Relaxed structures: Fm-3m Ac(111) on Fm-3m Th(111)

3 cells of Ac(111) on 4 of Th(111), with [11-2] along [10-1]; the film is strained by +2.5% and +2.5% in the plane and −1.1% along its normal. The learned potential PET-MAD placed the film on the substrate, for up to three pairs of terminations. DFT then relaxed up to 6 Å on each side of the interface, with the rest of the substrate held and the rest of the film rigid, and the same atoms of each slab alone.

The interface (Ac12Th16), relaxed in r2SCAN+rVV10:
28
Lattice="7.102 0 0 -3.551 6.1505 0 0 0 34.56" pbc="T T F"
Th 0 0.036 6.855
Th 3.551 0.036 6.855
Th -1.775 3.111 6.855
Th 1.776 3.111 6.855
Th 1.775 1.033 9.606
Th 5.326 1.033 9.606
Th 0 4.108 9.606
Th 3.551 4.108 9.606
Th 3.501 2.027 12.506
Th -0.001 2.082 12.484
Th -1.755 5.108 12.458
Th 1.819 5.144 12.502
Th 0.14 0.083 15.32
Th 5.21 3.029 15.319
Th 1.759 3.153 15.446
Th 0.06 6.091 15.4
Ac 2.901 1.555 18.585
Ac -0.568 3.662 18.557
Ac 2.874 5.663 18.625
Ac 5.294 1.589 21.775
Ac 1.746 3.649 21.821
Ac -1.822 5.692 21.779
Ac 0.532 1.536 25.076
Ac 4.084 3.586 25.076
Ac 0.533 5.636 25.076
Ac 2.888 1.549 28.137
Ac -0.663 3.599 28.137
Ac 2.888 5.649 28.137

The strained slab of Fm-3m Ac(111) alone (Ac12), relaxed in r2SCAN+rVV10:
12
Lattice="7.102 0 0 -3.551 6.1505 0 0 0 22.4" pbc="T T F"
Ac 3.312 1.787 6.422
Ac -0.237 3.838 6.421
Ac 3.314 5.887 6.421
Ac 5.682 1.78 9.5
Ac 2.129 3.829 9.501
Ac -1.421 5.879 9.501
Ac 0.973 1.672 12.807
Ac 4.524 3.722 12.807
Ac 0.973 5.772 12.807
Ac 3.328 1.685 15.868
Ac -0.223 3.736 15.868
Ac 3.328 5.786 15.868
